Relaxed surfaces of Cu4Se5S (Pmmn)

Miller indices refer to the conventional cell with roughly a = 7.7 Å, b = 8.0 Å, c = 6.4 Å. A slab's termination, or an adsorbate's site, needn't be the most stable one. Unless it was free, the lattice is the bulk crystal's, which may come from another functional.

A (100) slab with Se8 beyond the crystal's formula (24 Cu, 6 S and 38 Se atoms), relaxed in r2SCAN:
68
Lattice="8.0543 0 0 0 12.6692 0 0 0 25.5092" pbc="T T F"
Se 0.589 7.67 6.819
Se 3.577 1.358 7.044
Se 2.864 8.01 7.017
Se 5.715 9.311 7.035
Se 1.239 1.725 7.128
Se 4.532 4.975 7.088
Se 6.75 4.516 7.209
Se 7.405 10.868 7.476
Cu 1.36 9.722 7.661
Cu 2.822 3.422 7.816
Se 6.133 1.345 8.7
Cu 7.807 6.134 8.744
S 2.115 11.482 8.805
S 1.884 5.105 8.877
Cu 3.691 6.627 8.909
Se 5.83 7.842 8.917
Cu 0.316 0.34 8.974
Cu 4.132 12.641 8.955
Cu 2.217 3.814 10.687
Se 6.844 4.726 10.718
Se 0.496 7.716 10.726
Cu 2.217 10.436 10.733
Se 5.002 11.202 10.741
Cu 6.255 2.379 10.803
Se 4.548 5.153 10.796
Se 2.8 8.139 10.783
Se 3.314 1.6 10.909
Se 0.922 1.764 10.929
Cu 6.348 9.116 10.91
Se 7.371 11.353 10.938
Cu 7.903 6.388 12.649
Se 1.964 5.123 12.7
Cu 3.974 6.618 12.675
S 5.992 7.756 12.71
Cu 3.975 0.283 12.834
S 5.993 1.421 12.8
Se 1.965 11.458 12.809
Cu 7.903 0.053 12.861
Cu 6.349 2.783 14.599
Se 7.37 5.02 14.574
Se 3.313 7.935 14.6
Se 0.922 8.1 14.579
Se 2.801 1.804 14.725
Cu 6.255 8.714 14.707
Se 4.548 11.488 14.714
Se 0.496 1.382 14.783
Cu 2.214 4.101 14.776
Se 5.002 4.868 14.768
Cu 2.218 10.149 14.823
Se 6.844 11.061 14.793
Cu 0.315 6.676 16.535
Cu 3.692 0.292 16.599
Se 5.83 1.507 16.592
Cu 4.131 6.307 16.554
S 1.884 11.44 16.633
S 2.114 5.148 16.703
Se 6.132 7.681 16.81
Cu 7.807 12.469 16.766
Cu 2.822 9.756 17.693
Cu 1.359 3.389 17.847
Se 7.403 4.533 18.033
Se 6.751 10.851 18.302
Se 1.237 8.059 18.381
Se 4.533 11.309 18.42
Se 2.864 1.677 18.49
Se 5.715 2.974 18.475
Se 3.575 7.693 18.464
Se 0.589 1.337 18.691

A (100) slab with Se8 beyond the crystal's formula (24 Cu, 6 S and 38 Se atoms), relaxed in r2SCAN:
68
Lattice="6.3346 0 0 0 16.1086 0 0 0 25.5092" pbc="T T F"
Se 3.671 6.041 6.683
Se 5.177 9.11 6.788
Se 4.795 0.602 6.993
Se 2.029 7.649 7.125
Se 4.425 2.892 7.182
Se 4.77 11.352 7.196
Se 1.377 15.388 7.296
Se 1.94 13.213 7.57
Cu 3.086 9.674 7.667
Cu 2.77 1.195 7.879
Se 4.995 6.026 8.675
Cu 6.293 8.213 8.817
Cu 5.934 3.762 8.947
S 1.321 10.172 8.911
S 1.068 1.969 8.999
Cu 0.1 12.161 9.019
Se 4.886 14.076 9.082
Cu 6.201 16.106 9.135
Se 1.365 4.814 10.548
Cu 3.571 6.022 10.633
Cu 2.473 1.899 10.732
Se 1.355 7.177 10.676
Se 4.697 8.937 10.754
Cu 2.523 10.092 10.789
Se 4.738 11.298 10.845
Se 4.672 0.741 10.928
Se 4.636 3.115 10.966
Se 1.416 12.891 11.09
Cu 3.649 14.095 11.095
Se 1.422 15.243 11.095
S 4.859 5.974 12.46
Cu 6.259 4.048 12.623
Cu 6.087 7.957 12.578
Se 1.145 10.028 12.719
Se 1.317 1.968 12.805
Cu 6.127 12.097 12.884
Cu 6.236 16.001 12.917
S 4.873 14.072 12.976
Se 1.463 4.97 14.409
Cu 3.794 5.593 14.376
Se 1.197 7.292 14.466
Se 4.45 11.141 14.515
Se 4.49 8.797 14.562
Cu 2.686 2.048 14.75
Se 4.865 3.249 14.671
Se 4.819 0.811 14.772
Cu 2.305 9.835 14.797
Cu 3.724 14.493 14.845
Se 1.218 12.767 14.941
Se 1.412 15.1 14.875
Se 4.833 5.947 16.444
Cu 6.043 8.034 16.392
Cu 0.147 4.107 16.515
S 0.898 10.007 16.523
Cu 5.79 11.813 16.509
S 1.413 2.146 16.573
Cu 0.04 0.168 16.73
Se 4.996 14.1 16.851
Cu 2.625 9.246 17.61
Cu 3.154 1.646 17.847
Se 1.879 5.169 17.998
Se 1.268 7.332 18.258
Se 4.278 10.95 18.277
Se 4.821 3.307 18.351
Se 2.024 15.773 18.388
Se 4.669 8.655 18.462
Se 5.23 1.065 18.758
Se 3.578 14.064 18.773

A (100) slab with Cu2SSe9 beyond the crystal's formula (22 Cu, 6 S and 34 Se atoms), relaxed in r2SCAN:
62
Lattice="10.2469 0 0 2.4149 9.9583 0 0 0 25.5092" pbc="T T F"
Se 6.605 7.015 6.53
Se 4.969 2.235 7.181
Se 2.805 6.136 7.288
Se 3.358 8.413 7.321
Se 8.05 8.686 7.278
Se 6.893 3.366 7.502
Cu 5.658 8.749 7.714
Cu 6.562 5.488 8.655
Se 10.566 9.933 8.673
S 2.507 0.551 8.841
S 8.871 5.637 8.841
Se 4.118 5.116 8.98
Cu 0.271 0.028 9.101
Cu 3.542 2.596 9.078
Cu 9.506 7.799 9.053
Se 10.119 2.001 10.54
Cu 9.19 4.252 10.526
Se 6.009 7.007 10.527
Se 11.058 6.862 10.648
Cu 7.115 0.453 10.689
Cu 5.536 9.409 10.7
Se 5.245 1.905 10.814
Se 1.82 3.287 10.769
Se 6.715 3.704 10.818
Cu 3.556 6.105 11.097
Se 2.647 8.297 11.053
Se 7.823 8.414 11.143
Cu 3.206 2.592 12.656
Cu 9.494 7.503 12.677
S 10.272 9.726 12.696
Se 2.314 0.315 12.755
S 3.954 4.758 12.813
Cu 6.299 4.99 12.832
Se 8.729 5.187 12.755
Cu 12.553 9.943 12.853
Cu 6.641 0.472 14.412
Se 5.806 6.828 14.366
Se 4.725 1.872 14.456
Se 9.789 1.495 14.74
Se 10.645 6.795 14.692
Se 2.493 7.8 14.695
Cu 3.464 5.64 14.821
Cu 5.379 9.286 14.809
Se 6.553 3.319 14.861
Se 1.251 3.085 14.969
Cu 9.529 4.519 14.983
Se 7.602 8.259 14.982
Cu 3.074 2.232 16.408
Cu 12.47 9.618 16.431
Cu 6.007 5.048 16.456
Se 9.885 9.651 16.53
S 2.039 0.183 16.668
S 8.259 5.155 16.668
Se 3.684 4.52 16.836
Cu 8.948 7.364 16.854
Cu 5.991 9.011 17.796
Se 10.932 6.542 18.008
Se 4.445 1.209 18.189
Se 6.789 1.21 18.221
Se 5.488 6.672 18.231
Se 2.237 8.146 18.329
Se 7.453 7.682 18.979

A (100) slab (12 Cu, 3 S and 15 Se atoms), relaxed in r2SCAN:
30
Lattice="6.3346 0 0 0 8.0543 0 0 0 25.4707" pbc="T T F"
Se 1.398 4.837 7.195
Se 1.398 7.244 7.195
Cu 3.147 6.041 8.205
Se 1.292 2.014 8.8
S 5.131 6.041 8.972
Cu 0.071 4.105 9.062
Cu 0.071 7.976 9.062
Se 4.87 0.827 10.772
Cu 2.58 2.014 10.785
Se 4.87 3.2 10.772
Cu 3.811 6.041 10.765
Se 1.641 4.868 10.97
Se 1.641 7.213 10.97
Cu 0.055 0.104 12.735
S 1.421 2.014 12.735
Cu 0.055 3.923 12.735
Se 5.09 6.041 12.735
Se 1.641 4.868 14.501
Se 1.641 7.213 14.501
Se 4.87 0.827 14.698
Cu 2.58 2.014 14.686
Se 4.87 3.2 14.698
Cu 3.811 6.041 14.706
Cu 0.071 4.105 16.409
Cu 0.071 7.976 16.409
S 5.131 6.041 16.499
Se 1.292 2.014 16.671
Cu 3.147 6.041 17.266
Se 1.398 4.837 18.276
Se 1.398 7.244 18.276

A (100) slab with Cu4Se8 beyond the crystal's formula (28 Cu, 6 S and 38 Se atoms), relaxed in r2SCAN:
72
Lattice="8.0543 0 0 0 12.6692 0 0 0 25.676" pbc="T T F"
Se 0.476 1.279 7.015
Se 3.523 7.613 7.019
Se 2.8 1.782 7.062
Se 5.225 4.534 7.085
Se 7.554 5.016 7.073
Se 1.199 8.115 7.072
Se 6.827 10.864 7.072
Se 4.499 11.35 7.07
Cu 1.229 3.372 7.783
Cu 5.289 9.251 7.849
Cu 2.772 9.707 7.783
Cu 6.766 2.918 7.853
Cu 3.879 0.334 8.915
Cu 4.285 6.069 8.91
Cu 0.125 6.665 8.925
Cu 7.771 12.396 8.896
S 5.994 1.248 9.029
S 6.065 7.586 9.031
Se 2.047 5.094 9.07
Se 1.958 11.433 9.068
Cu 6.173 2.616 10.809
Cu 5.906 8.951 10.812
Se 3.139 1.578 10.932
Se 4.918 4.768 10.916
Se 0.879 7.913 10.941
Se 7.152 11.102 10.906
Se 0.779 1.514 10.996
Cu 1.963 3.725 11.028
Se 7.266 4.85 10.964
Se 3.239 7.844 10.985
Cu 2.059 10.061 11.024
Se 4.805 11.183 10.972
Se 6.041 1.352 12.838
S 2.014 5.029 12.838
Cu 0.059 6.32 12.839
Cu 3.968 6.32 12.837
Se 6.041 7.686 12.838
S 2.014 11.363 12.838
Cu 0.06 12.657 12.839
Cu 3.967 12.657 12.837
Cu 2.064 3.725 14.648
Se 3.248 1.514 14.68
Se 0.888 1.578 14.744
Se 4.816 4.85 14.712
Se 0.788 7.844 14.691
Se 3.148 7.913 14.735
Cu 1.969 10.061 14.652
Se 7.277 11.183 14.704
Se 7.163 4.768 14.76
Se 4.929 11.102 14.77
Cu 5.909 2.616 14.867
Cu 6.176 8.951 14.864
S 6.087 1.248 16.647
Se 1.98 5.094 16.606
S 6.016 7.586 16.645
Se 2.07 11.433 16.608
Cu 0.148 0.334 16.761
Cu 7.796 6.069 16.766
Cu 3.902 6.665 16.751
Cu 4.31 12.396 16.78
Cu 5.316 2.918 17.823
Cu 6.792 9.251 17.827
Cu 2.798 3.372 17.893
Cu 1.255 9.707 17.893
Se 1.227 1.782 18.614
Se 6.856 4.534 18.591
Se 4.528 5.016 18.603
Se 2.828 8.115 18.604
Se 5.254 10.864 18.604
Se 7.583 11.35 18.606
Se 3.551 1.279 18.661
Se 0.504 7.613 18.657

A (100) slab with Cu2Se4 beyond the crystal's formula (26 Cu, 6 S and 34 Se atoms), relaxed in r2SCAN:
66
Lattice="10.2469 0 0 2.4149 9.9583 0 0 0 25.676" pbc="T T F"
Se 1.688 2.959 6.994
Se 6.223 6.525 6.994
Se 9.87 1.923 7.297
Se 7.717 8.288 7.297
Se 10.794 6.421 7.388
Se 3.127 8.45 7.388
Cu 10.152 4.227 7.806
Cu 5.411 8.557 7.806
Cu 2.625 6.434 8.396
Se 4.002 4.683 8.913
Se 10.269 9.744 8.934
Cu 0.044 0.092 9.084
S 2.386 0.271 9.078
Cu 2.99 2.49 9.065
Cu 6.372 5.15 9.065
S 8.67 5.213 9.078
Cu 9.397 7.448 9.084
Se 4.753 1.819 10.803
Se 6.608 3.278 10.803
Cu 9.575 4.193 10.841
Cu 5.58 9.11 10.841
Cu 7.065 0.788 10.921
Se 9.915 1.636 10.961
Se 1.498 3.135 10.986
Cu 3.195 5.71 10.966
Se 6.096 6.752 10.986
Se 7.985 8.177 10.961
Se 11.134 6.746 11.061
Se 2.731 8.196 11.061
Se 2.475 0.215 12.838
Cu 3.281 2.517 12.838
S 3.973 4.72 12.838
Cu 6.277 4.873 12.838
Se 8.705 5.114 12.838
Cu 9.538 7.543 12.838
S 10.215 9.813 12.838
Cu 12.58 9.936 12.838
Se 11.134 6.746 14.615
Se 2.731 8.196 14.615
Se 9.915 1.636 14.715
Se 1.498 3.135 14.69
Cu 3.195 5.71 14.71
Se 6.096 6.752 14.69
Se 7.985 8.177 14.715
Cu 7.065 0.788 14.755
Cu 9.575 4.193 14.835
Cu 5.58 9.11 14.835
Se 4.753 1.819 14.873
Se 6.608 3.278 14.873
Cu 0.044 0.092 16.592
S 2.386 0.271 16.598
Cu 2.99 2.49 16.611
Cu 6.372 5.15 16.611
S 8.67 5.213 16.598
Cu 9.397 7.448 16.592
Se 10.269 9.744 16.742
Se 4.002 4.683 16.763
Cu 2.625 6.434 17.28
Cu 10.152 4.227 17.87
Cu 5.411 8.557 17.87
Se 10.794 6.421 18.288
Se 3.127 8.45 18.288
Se 9.87 1.923 18.379
Se 7.717 8.288 18.379
Se 1.688 2.959 18.682
Se 6.223 6.525 18.682

A (100) slab with Cu4Se6 beyond the crystal's formula (28 Cu, 6 S and 36 Se atoms), relaxed in r2SCAN:
70
Lattice="8.0543 0 0 0 12.6692 0 0 0 25.676" pbc="T T F"
Se 4.644 11.334 6.922
Se 0.541 1.344 7.055
Se 2.879 1.785 7.072
Se 5.31 4.595 7.092
Se 7.62 5.124 7.085
Se 3.567 7.786 7.198
Se 6.943 10.9 7.176
Cu 5.403 9.201 7.597
Cu 6.879 2.987 7.76
Cu 1.357 3.423 7.84
Cu 2.834 9.702 8.126
Cu 3.805 0.214 8.857
Cu 4.159 6.128 8.928
Se 6.009 1.27 9.032
S 2.075 5.111 9.02
S 1.975 11.447 9.024
Cu 7.947 12.418 9.002
Se 6.123 7.601 9.101
Cu 0.133 6.327 9.169
Cu 1.867 3.729 10.803
Cu 2.203 10.074 10.796
Se 0.822 1.522 10.924
Se 3.168 1.525 10.923
Se 4.831 4.807 10.927
Se 0.833 7.896 10.892
Se 4.825 11.182 10.939
Cu 5.994 2.606 11.01
Se 7.194 4.78 11.015
Se 3.191 7.85 10.986
Cu 5.932 8.968 11.046
Se 7.182 11.119 10.998
Cu 4.047 0.025 12.838
Cu 7.966 0.041 12.838
S 6.002 1.331 12.838
Se 1.939 4.989 12.838
Cu 4.038 6.332 12.838
Cu 7.968 6.405 12.838
S 6.003 7.65 12.838
Se 1.976 11.317 12.838
Cu 5.932 8.968 14.63
Cu 5.994 2.606 14.666
Se 4.831 4.807 14.749
Se 7.194 4.78 14.661
Se 3.191 7.85 14.69
Se 7.182 11.119 14.678
Se 4.825 11.182 14.737
Se 0.822 1.522 14.752
Se 3.168 1.525 14.753
Se 0.833 7.896 14.784
Cu 1.867 3.729 14.873
Cu 2.203 10.074 14.88
Cu 0.133 6.327 16.507
Se 6.009 1.27 16.645
Se 6.123 7.601 16.575
S 2.075 5.111 16.656
Cu 4.159 6.128 16.748
S 1.975 11.447 16.652
Cu 7.947 12.418 16.674
Cu 3.805 0.214 16.819
Cu 2.834 9.702 17.55
Cu 1.357 3.423 17.836
Cu 6.879 2.987 17.916
Cu 5.403 9.201 18.079
Se 3.567 7.786 18.478
Se 6.943 10.9 18.5
Se 0.541 1.344 18.621
Se 2.879 1.785 18.604
Se 5.31 4.595 18.584
Se 7.62 5.124 18.591
Se 4.644 11.334 18.754

A (100) slab with Cu2SSe beyond the crystal's formula (22 Cu, 6 S and 26 Se atoms), relaxed in r2SCAN:
54
Lattice="10.2469 0 0 2.4149 9.9583 0 0 0 25.4707" pbc="T T F"
Se 11.04 6.819 7.244
Se 2.683 8.305 7.244
Cu 2.837 6.165 8.22
Se 2.312 0.37 8.829
Se 8.592 5.309 8.829
S 4.089 4.573 8.904
S 10.336 9.658 8.913
Cu 9.658 7.485 9.068
Cu 12.608 9.805 9.068
Cu 3.112 2.567 9.344
Cu 6.268 5.05 9.344
Cu 7.113 0.728 10.675
Cu 3.25 5.639 10.717
Se 9.852 1.52 10.767
Se 4.84 1.72 10.824
Se 6.684 3.171 10.824
Cu 9.597 4.52 10.786
Se 8.113 8.211 10.767
Cu 5.257 9.165 10.786
Se 1.314 3.144 10.876
Se 6.132 6.933 10.876
Se 11.221 6.623 10.993
Se 2.831 8.082 10.993
S 2.407 0.238 12.735
Cu 3.158 2.397 12.735
Se 4.006 4.678 12.735
Cu 6.422 4.964 12.735
S 8.698 5.186 12.735
Cu 9.496 7.394 12.735
Se 10.273 9.739 12.735
Cu 2.487 9.941 12.735
Se 11.221 6.623 14.478
Se 2.831 8.082 14.478
Se 4.84 1.72 14.646
Se 1.314 3.144 14.595
Se 6.684 3.171 14.646
Se 6.132 6.933 14.595
Se 9.852 1.52 14.704
Cu 9.597 4.52 14.685
Se 8.113 8.211 14.704
Cu 5.257 9.165 14.685
Cu 7.113 0.728 14.795
Cu 3.25 5.639 14.754
Cu 3.112 2.567 16.127
Cu 6.268 5.05 16.127
Cu 9.658 7.485 16.403
Cu 12.608 9.805 16.403
Se 2.312 0.37 16.642
S 4.089 4.573 16.567
Se 8.592 5.309 16.642
S 10.336 9.658 16.558
Cu 2.837 6.165 17.25
Se 11.04 6.819 18.227
Se 2.683 8.305 18.227
